Relaxed structures: PbGeP2O8

One point defect at a time was put into PbGeP2O8: Pb-on-P antisite; Ge vacancy; P-on-Ge antisite. The perfect cell has 48 atoms. Its lattice was held, and the atoms relaxed.

PbGeP2O8 (C2/c), relaxed in r2SCAN:
{"group": "C2/c", "cell": {"a": 16.518, "b": 5.066, "c": 7.979, "beta": 115.11}, "sites": [["Ge", "4d", 0.25, 0.25, 0.5], ["O", "8f", 0.0554, 0.2852, 0.6173], ["O", "8f", 0.1515, 0.0272, 0.3641], ["O", "8f", 0.1694, 0.4643, 0.9105], ["O", "8f", 0.2234, 0.2309, 0.6996], ["P", "8f", 0.1494, 0.2395, 0.765], ["Pb", "4e", 0, 0.3271, 0.25]]}

PbGeP2O8 (C2/c), relaxed in PBEsol:
{"group": "C2/c", "cell": {"a": 16.52, "b": 5.077, "c": 7.996, "beta": 115.49}, "sites": [["Ge", "4d", 0.25, 0.25, 0.5], ["O", "8f", 0.0543, 0.2864, 0.6141], ["O", "8f", 0.15, 0.0297, 0.3617], ["O", "8f", 0.169, 0.4625, 0.9115], ["O", "8f", 0.2242, 0.2293, 0.7012], ["P", "8f", 0.1489, 0.2387, 0.7637], ["Pb", "4e", 0, 0.3332, 0.25]]}

A neutral Pb-on-P antisite in PbGeP2O8 (C2/c), 48-atom cell, spin-polarized, relaxed in r2SCAN:
48
Lattice="8.2588 -2.5328 0.0317 4.8448 2.5328 7.2439 -3.414 -5.0656 7.2122" pbc="T T T"
O 5.241 -2.399 1.003
O 2.972 -1.063 1.486
P 1.549 -1.139 2.009
O 5.953 -4.084 2.745
O 1.314 0.16 2.833
O 1.36 -2.366 2.945
Ge 2.409 -3.792 3.624
O 6.589 -1.296 3.808
O 3.646 -0.245 4.258
O 3.593 -2.695 4.61
O 1.301 -3.889 5.059
Pb 8.156 -1.349 5.085
P 3.321 -1.336 5.326
O 10.107 -1.349 5.298
Pb 5.704 -4.121 5.415
P -0.137 -3.842 5.539
O 1.852 -1.359 5.734
Pb 5.635 0.956 5.851
O 7.639 -2.978 6.229
O 4.256 -6.063 6.494
O 4.329 -1.15 6.456
O -0.262 -2.856 6.709
O 7.727 -0.04 6.653
Ge 8.913 -3.819 7.207
Ge 8.885 1.235 7.241
O 9.883 -2.336 7.836
O 1.747 -4.904 7.869
O 1.892 -2.356 8.129
O 5.371 -4.133 8.21
O 5.294 1.29 8.197
O 7.856 -3.737 8.741
Pb 3.846 -5.858 8.873
P 1.657 -3.698 8.868
P 9.762 -1.244 8.922
Pb 3.912 -0.957 9.172
P 6.439 -3.81 9.265
O 0.251 -3.675 9.438
O 8.324 -1.15 9.407
O 2.814 -3.858 9.829
O 6.084 -2.435 9.91
O 6.346 -4.903 10.362
Ge -0.745 -3.801 10.917
O 8.277 -2.685 11.536
O 3.68 -0.973 11.713
O 8.645 -5.08 11.866
P 8.12 -3.81 12.586
O 6.673 -3.898 13.034
O 4.366 -2.683 13.408

A neutral Pb-on-P antisite in PbGeP2O8 (C2/c), 48-atom cell, spin-polarized, relaxed in PBEsol:
48
Lattice="8.2598 -2.5386 0.0002 4.8179 2.5386 7.2176 -3.4419 -5.0771 7.2174" pbc="T T T"
O 5.254 -2.389 0.995
O 2.968 -1.05 1.475
P 1.532 -1.143 1.98
O 5.954 -4.073 2.749
O 1.272 0.176 2.793
O 1.342 -2.36 2.946
Ge 2.393 -3.804 3.611
O 6.561 -1.227 3.83
O 3.628 -0.27 4.218
O 3.59 -2.723 4.624
O 1.291 -3.909 5.061
Pb 8.153 -1.373 5.054
O 10.113 -1.368 5.267
P 3.292 -1.344 5.315
Pb 5.682 -4.167 5.397
P -0.162 -3.854 5.524
O 1.811 -1.37 5.709
Pb 5.633 0.885 5.754
O 7.598 -2.996 6.205
O 4.247 -6.039 6.474
O 4.295 -1.131 6.456
O 7.711 -0.057 6.626
O -0.294 -2.882 6.718
Ge 8.885 -3.835 7.177
Ge 8.857 1.242 7.193
O 1.719 -4.906 7.842
O 9.871 -2.335 7.797
O 1.881 -2.35 8.129
O 5.251 1.257 8.134
O 5.34 -4.152 8.16
O 7.836 -3.739 8.724
Pb 3.804 -5.87 8.878
P 1.625 -3.704 8.858
P 9.734 -1.234 8.888
Pb 3.892 -0.898 9.115
P 6.402 -3.814 9.226
O 0.203 -3.673 9.412
O 8.282 -1.134 9.356
O 2.777 -3.875 9.835
O 6.027 -2.426 9.856
O 6.299 -4.905 10.341
Ge -0.791 -3.811 10.9
O 8.241 -2.711 11.462
O 3.634 -0.952 11.664
O 8.626 -5.111 11.845
P 8.082 -3.823 12.543
O 6.625 -3.918 12.985
O 4.294 -2.706 13.343

A neutral Ge vacancy in PbGeP2O8 (C2/c), 48-atom cell, spin-polarized, relaxed in r2SCAN:
{"group": "P-1", "cell": {"a": 8.638, "b": 9.075, "c": 9.452, "alpha": 105.47, "beta": 100.68, "gamma": 115.56}, "sites": [["Ge", "1d", 0.5, 0, 0], ["Ge", "1f", 0.5, 0, 0.5], ["Ge", "1g", 0, 0.5, 0.5], ["O", "2i", 0.0215, 0.7821, 0.1049], ["O", "2i", 0.0679, 0.7269, 0.6391], ["O", "2i", 0.1227, 0.5617, 0.8748], ["O", "2i", 0.1291, 0.0215, 0.6417], ["O", "2i", 0.1404, 0.5893, 0.3841], ["O", "2i", 0.1905, 0.4917, 0.6333], ["O", "2i", 0.2166, 0.1104, 0.1861], ["O", "2i", 0.246, 0.5248, 0.153], ["O", "2i", 0.2864, 0.9588, 0.3519], ["O", "2i", 0.3139, 0.012, 0.8695], ["O", "2i", 0.3385, 0.899, 0.0956], ["O", "2i", 0.3588, 0.4679, 0.3828], ["O", "2i", 0.3643, 0.9189, 0.6181], ["O", "2i", 0.3824, 0.4929, 0.8723], ["O", "2i", 0.4274, 0.7759, 0.8581], ["O", "2i", 0.4642, 0.7761, 0.4026], ["P", "2i", 0.2164, 0.9387, 0.1792], ["P", "2i", 0.2203, 0.924, 0.6874], ["P", "2i", 0.2834, 0.5825, 0.8131], ["P", "2i", 0.297, 0.5824, 0.3307], ["Pb", "2i", 0.2289, 0.2256, 0.4708], ["Pb", "2i", 0.2648, 0.2943, 0.0183]]}

A neutral Ge vacancy in PbGeP2O8 (C2/c), 48-atom cell, spin-polarized, relaxed in PBEsol:
{"group": "P-1", "cell": {"a": 8.641, "b": 9.042, "c": 9.472, "alpha": 105.32, "beta": 100.94, "gamma": 115.27}, "sites": [["Ge", "1d", 0.5, 0, 0], ["Ge", "1f", 0.5, 0, 0.5], ["Ge", "1g", 0, 0.5, 0.5], ["O", "2i", 0.0192, 0.7974, 0.1092], ["O", "2i", 0.0668, 0.7285, 0.6427], ["O", "2i", 0.1271, 0.021, 0.6352], ["O", "2i", 0.1282, 0.548, 0.8884], ["O", "2i", 0.1457, 0.594, 0.3905], ["O", "2i", 0.1896, 0.4895, 0.6345], ["O", "2i", 0.2212, 0.1247, 0.1848], ["O", "2i", 0.2349, 0.5093, 0.1524], ["O", "2i", 0.288, 0.9713, 0.354], ["O", "2i", 0.3164, 0.0208, 0.8686], ["O", "2i", 0.3362, 0.904, 0.096], ["O", "2i", 0.3632, 0.9149, 0.6163], ["O", "2i", 0.367, 0.4716, 0.3862], ["O", "2i", 0.3922, 0.497, 0.8743], ["O", "2i", 0.4207, 0.7752, 0.8563], ["O", "2i", 0.4618, 0.776, 0.3923], ["P", "2i", 0.217, 0.9498, 0.1794], ["P", "2i", 0.22, 0.9247, 0.6858], ["P", "2i", 0.2768, 0.58, 0.8183], ["P", "2i", 0.2964, 0.5822, 0.3323], ["Pb", "2i", 0.2247, 0.2262, 0.4766], ["Pb", "2i", 0.2722, 0.2931, 0.017]]}

A neutral P-on-Ge antisite in PbGeP2O8 (C2/c), 48-atom cell, spin-polarized, relaxed in r2SCAN:
{"group": "P-1", "cell": {"a": 8.638, "b": 9.075, "c": 9.452, "alpha": 105.47, "beta": 100.68, "gamma": 115.56}, "sites": [["Ge", "1d", 0.5, 0, 0], ["Ge", "1f", 0.5, 0, 0.5], ["Ge", "1g", 0, 0.5, 0.5], ["O", "2i", 0.0257, 0.7071, 0.0773], ["O", "2i", 0.0584, 0.7237, 0.6377], ["O", "2i", 0.1194, 0.569, 0.8849], ["O", "2i", 0.1327, 0.0266, 0.1415], ["O", "2i", 0.1341, 0.0198, 0.6402], ["O", "2i", 0.1527, 0.5958, 0.3976], ["O", "2i", 0.1856, 0.4937, 0.6375], ["O", "2i", 0.1984, 0.5627, 0.1372], ["O", "2i", 0.2547, 0.9409, 0.3434], ["O", "2i", 0.2978, 0.4154, 0.294], ["O", "2i", 0.3037, 0.9995, 0.8722], ["O", "2i", 0.3513, 0.9072, 0.1073], ["O", "2i", 0.3569, 0.4707, 0.8664], ["O", "2i", 0.3658, 0.9106, 0.6283], ["O", "2i", 0.4269, 0.7669, 0.87], ["O", "2i", 0.4652, 0.748, 0.3858], ["P", "1c", 0, 0.5, 0], ["P", "2i", 0.1988, 0.9034, 0.1674], ["P", "2i", 0.2191, 0.9163, 0.6894], ["P", "2i", 0.272, 0.5713, 0.8183], ["P", "2i", 0.2779, 0.5765, 0.3098], ["Pb", "2i", 0.2098, 0.2005, 0.4661], ["Pb", "2i", 0.2716, 0.2648, 0.0251]]}

A neutral P-on-Ge antisite in PbGeP2O8 (C2/c), 48-atom cell, spin-polarized, relaxed in PBEsol:
{"group": "P-1", "cell": {"a": 8.641, "b": 9.042, "c": 9.472, "alpha": 105.32, "beta": 100.94, "gamma": 115.27}, "sites": [["Ge", "1d", 0.5, 0, 0], ["Ge", "1f", 0.5, 0, 0.5], ["Ge", "1g", 0, 0.5, 0.5], ["O", "2i", 0.0234, 0.7077, 0.075], ["O", "2i", 0.0587, 0.7243, 0.6403], ["O", "2i", 0.1182, 0.5681, 0.8839], ["O", "2i", 0.1329, 0.0209, 0.639], ["O", "2i", 0.135, 0.0311, 0.1441], ["O", "2i", 0.1531, 0.5981, 0.3987], ["O", "2i", 0.1851, 0.489, 0.6366], ["O", "2i", 0.1998, 0.5646, 0.1377], ["O", "2i", 0.2541, 0.9383, 0.3431], ["O", "2i", 0.2973, 0.4137, 0.295], ["O", "2i", 0.3043, 0.0037, 0.8735], ["O", "2i", 0.3506, 0.9048, 0.1063], ["O", "2i", 0.3603, 0.4718, 0.8698], ["O", "2i", 0.3671, 0.9106, 0.6298], ["O", "2i", 0.4262, 0.7665, 0.8672], ["O", "2i", 0.467, 0.7482, 0.3877], ["P", "1c", 0, 0.5, 0], ["P", "2i", 0.1989, 0.9036, 0.1671], ["P", "2i", 0.2197, 0.9179, 0.6898], ["P", "2i", 0.2719, 0.5702, 0.8182], ["P", "2i", 0.2785, 0.5771, 0.3111], ["Pb", "2i", 0.2046, 0.1967, 0.4576], ["Pb", "2i", 0.2774, 0.2704, 0.0279]]}
